Relaxed surfaces of LiNiSn (F-43m)

Miller indices refer to the conventional cell with roughly a = 5.8 Å. A slab's termination, or an adsorbate's site, needn't be the most stable one. Unless it was free, the lattice is the bulk crystal's, which may come from another functional.

A (210) slab (20 Li, 20 Ni and 20 Sn atoms), relaxed in r2SCAN with the first 20 atoms held:
60
Lattice="5.9083 0 0 0 13.2113 0 0 0 27.4913" pbc="T T F"
Ni 4.431 3.303 11.764
Ni 1.477 9.908 11.764
Sn 0 1.321 12.425
Li 2.954 1.321 12.425
Li 0 7.927 12.425
Sn 2.954 7.927 12.425
Ni 1.477 5.945 13.085
Ni 4.431 12.551 13.085
Li 0 3.963 13.746
Sn 2.954 3.963 13.746
Sn 0 10.569 13.746
Li 2.954 10.569 13.746
Ni 1.477 1.982 14.406
Ni 4.431 8.587 14.406
Li 0 0 15.067
Sn 2.954 0 15.067
Sn 0 6.606 15.067
Li 2.954 6.606 15.067
Ni 4.431 4.624 15.727
Ni 1.477 11.23 15.727
Li 2.656 0.658 7.738
Li 5.533 7.24 8.026
Ni 1.483 8.964 8.141
Sn 1.61 11.459 8.52
Sn 5.312 0.456 8.705
Sn 2.382 6.717 8.723
Li 4.448 4.661 8.784
Ni 4.267 11.398 9.044
Ni 1.43 4.452 9.279
Sn 3.069 2.536 9.742
Ni 5.841 2.638 9.938
Li 2.985 9.312 9.923
Sn 5.693 9.355 9.921
Ni 1.413 0.673 10.227
Ni 4.308 7.235 10.29
Li 2.971 5.327 11.137
Sn 5.854 5.412 11.079
Li 5.857 11.942 11.101
Sn 2.932 11.997 11.171
Li 1.476 3.345 11.707
Li 4.43 11.188 15.785
Sn 5.886 2.536 16.321
Li 2.903 2.59 16.391
Sn 2.899 9.121 16.413
Li 0.017 9.206 16.354
Ni 1.354 7.298 17.202
Ni 4.368 0.648 17.265
Li 0.031 5.221 17.569
Sn 2.738 5.177 17.57
Ni 2.887 11.894 17.554
Sn 0.115 11.997 17.749
Ni 4.385 10.08 18.212
Ni 1.313 3.134 18.448
Li 1.494 9.872 18.707
Sn 2.358 0.865 18.786
Sn 5.336 7.816 18.768
Sn 4.564 3.074 18.971
Ni 4.437 5.568 19.351
Li 2.579 7.292 19.465
Li 5.61 0.663 19.753

A (210) slab (10 Li, 10 Ni and 10 Sn atoms), relaxed in r2SCAN with the first 12 atoms held:
30
Lattice="5.9083 0 0 -2.9541 6.6057 0 0 0 26.8308" pbc="T T F"
Ni -1.477 3.303 11.103
Sn 0 1.321 11.764
Li 2.954 1.321 11.764
Ni 1.477 5.945 12.425
Li 0 3.963 13.085
Sn 2.954 3.963 13.085
Ni 1.477 1.982 13.746
Li 0 0 14.406
Sn 2.954 0 14.406
Ni -1.477 4.624 15.067
Sn 0 2.642 15.727
Li 2.954 2.642 15.727
Ni 4.127 2.018 7.245
Li -0.28 6.455 7.65
Sn 5.513 0.192 8.026
Ni 1.564 4.631 8.558
Li -0.105 2.789 8.991
Sn 2.857 2.586 9.244
Ni 1.368 0.638 9.738
Sn -0.002 5.328 10.413
Li 2.953 5.248 10.471
Ni 4.463 0.69 16.461
Li 0.07 5.302 16.938
Sn 2.919 5.189 17.022
Ni 1.308 3.232 17.79
Sn 2.834 1.317 18.326
Li 0 0.9 18.642
Ni -1.294 5.739 18.859
Sn -0.866 3.365 19.04
Li 2.366 4.39 19.732

A (211) slab (20 Li, 20 Ni and 20 Sn atoms), relaxed in r2SCAN with the first 24 atoms held:
60
Lattice="8.3556 0 0 4.1778 10.2334 0 0 0 25.1342" pbc="T T F"
Sn 2.089 3.411 10.758
Sn 6.267 3.411 10.758
Ni 6.267 5.97 10.758
Ni 10.444 5.97 10.758
Li 6.267 8.528 10.758
Li 10.444 8.528 10.758
Li 4.178 1.706 11.964
Li 8.356 1.706 11.964
Sn 4.178 6.822 11.964
Sn 8.356 6.822 11.964
Ni 4.178 9.381 11.964
Ni 8.356 9.381 11.964
Sn 2.089 0 13.17
Sn 6.267 0 13.17
Ni 2.089 2.558 13.17
Ni 6.267 2.558 13.17
Li 2.089 5.117 13.17
Li 6.267 5.117 13.17
Sn 4.178 3.411 14.376
Sn 8.356 3.411 14.376
Ni 4.178 5.97 14.376
Ni 8.356 5.97 14.376
Li 4.178 8.528 14.376
Li 8.356 8.528 14.376
Li 4.174 8.342 7.243
Li 8.355 8.334 7.255
Ni 4.177 5.292 7.577
Ni 8.353 5.308 7.588
Li 2.093 1.216 7.799
Li 6.26 1.21 7.79
Sn 2.081 3.87 7.793
Sn 6.271 3.867 7.798
Sn 6.256 6.746 8.272
Sn 10.452 6.746 8.273
Ni 6.263 9.228 8.587
Ni 10.442 9.228 8.59
Ni 4.177 2.805 9.033
Ni 8.355 2.804 9.048
Sn 4.176 0.172 9.508
Sn 8.354 0.168 9.501
Li 4.177 5.138 9.841
Li 8.356 5.143 9.844
Li 2.14 1.719 15.541
Li 6.232 4.301 15.541
Li 6.244 1.674 15.56
Sn 6.273 6.908 15.573
Sn 10.447 6.719 15.656
Ni 10.408 9.313 15.692
Ni 6.323 9.408 15.703
Ni 8.381 7.897 16.535
Sn 8.344 0.192 16.555
Sn 4.213 0.219 16.735
Ni 8.21 5.235 16.685
Ni 8.357 2.705 16.784
Ni 4.247 2.803 16.881
Li 4.39 5.43 17.096
Sn 2.046 4.017 17.264
Sn 6.402 3.456 18.026
Li 6.385 8.647 18.04
Li 10.388 8.593 18.038

A (111) slab (5 Li, 5 Ni and 5 Sn atoms), relaxed in r2SCAN with the first 7 atoms held:
15
Lattice="4.1778 0 0 -2.0889 3.6181 0 0 0 29.6302" pbc="T T F"
Ni 0 0 11.404
Sn 0 2.412 12.257
Li 0 0 13.962
Ni 0 2.412 14.815
Sn 2.089 1.206 15.668
Li 0 2.412 17.373
Ni 2.089 1.206 18.226
Li 0 2.412 7.097
Ni 2.089 1.206 8.143
Sn 0 0 8.826
Li 2.089 1.206 10.58
Sn 0 0 19.113
Li 2.089 1.206 20.739
Ni 0 0 21.664
Sn 0 2.412 22.237
